Relaxed crystal structures

Ho6PoO12 (R-3), relaxed in r2SCAN:
{"group": "R-3", "cell": {"a": 9.829, "c": 9.33}, "sites": [["Ho", "18f", 0.0384, 0.2513, 0.6415], ["Po", "3a", 0, 0, 0], ["O", "18f", 0.0307, 0.2215, 0.3991], ["O", "18f", 0.0395, 0.195, 0.8858]]}

La6PoO12 (R-3), relaxed in r2SCAN:
{"group": "R-3", "cell": {"a": 10.439, "c": 10}, "sites": [["La", "18f", 0.044, 0.2528, 0.6468], ["Po", "3a", 0, 0, 0], ["O", "18f", 0.0351, 0.2264, 0.4037], ["O", "18f", 0.0427, 0.186, 0.8906]]}
